Relaxed crystal structures

Ni12Si5 (I4/m), relaxed in r2SCAN:
{"group": "I4/m", "cell": {"a": 8.691, "c": 4.945}, "sites": [["Ni", "16i", 0.1145, 0.1852, 0.2482], ["Ni", "8h", 0.3618, 0.0651, 0], ["Si", "8h", 0.1935, 0.4113, 0], ["Si", "2a", 0, 0, 0]]}

ZrNi4Si3 (P4/mmm), relaxed in r2SCAN:
{"group": "P4/mmm", "cell": {"a": 3.709, "c": 7.559}, "sites": [["Zr", "1a", 0, 0, 0], ["Si", "2h", 0.5, 0.5, 0.1527], ["Ni", "4i", 0, 0.5, 0.3239], ["Si", "1b", 0, 0, 0.5]]}

Ni2Si (Cmc21), relaxed in r2SCAN:
{"group": "Cmc2_1", "cell": {"a": 3.67, "b": 21.443, "c": 4.896}, "sites": [["Ni", "4a", 0, 0.0139, 0.04], ["Ni", "4a", 0, 0.3264, 0.9415], ["Ni", "4a", 0, 0.3448, 0.4401], ["Ni", "4a", 0, 0.1026, 0.6698], ["Ni", "4a", 0, 0.2263, 0.1784], ["Ni", "4a", 0, 0.4386, 0.8248], ["Si", "4a", 0, 0.1195, 0.1977], ["Si", "4a", 0, 0.2118, 0.7015], ["Si", "4a", 0, 0.4537, 0.292]]}

Ni2Si (C2/m), no spin, relaxed in r2SCAN:
{"group": "C2/m", "cell": {"a": 21.516, "b": 3.649, "c": 4.899, "beta": 86.74}, "sites": [["Ni", "2a", 0, 0, 0], ["Ni", "2c", 0, 0, 0.5], ["Ni", "4i", 0.3191, 0, 0.9343], ["Ni", "4i", 0.3466, 0, 0.4307], ["Ni", "4i", 0.1085, 0, 0.871], ["Ni", "4i", 0.2295, 0, 0.3362], ["Ni", "4i", 0.4371, 0, 0.7624], ["Si", "4i", 0.1205, 0, 0.3341], ["Si", "4i", 0.2139, 0, 0.8056], ["Si", "4i", 0.4522, 0, 0.2527]]}

Ni2Si (C2/m), relaxed in r2SCAN:
{"group": "C2/m", "cell": {"a": 21.517, "b": 3.649, "c": 4.899, "beta": 86.74}, "sites": [["Ni", "2a", 0, 0, 0], ["Ni", "2c", 0, 0, 0.5], ["Ni", "4i", 0.3191, 0, 0.9343], ["Ni", "4i", 0.3466, 0, 0.4307], ["Ni", "4i", 0.1085, 0, 0.8711], ["Ni", "4i", 0.2295, 0, 0.3363], ["Ni", "4i", 0.4371, 0, 0.7624], ["Si", "4i", 0.1205, 0, 0.3341], ["Si", "4i", 0.2139, 0, 0.8055], ["Si", "4i", 0.4522, 0, 0.2526]]}
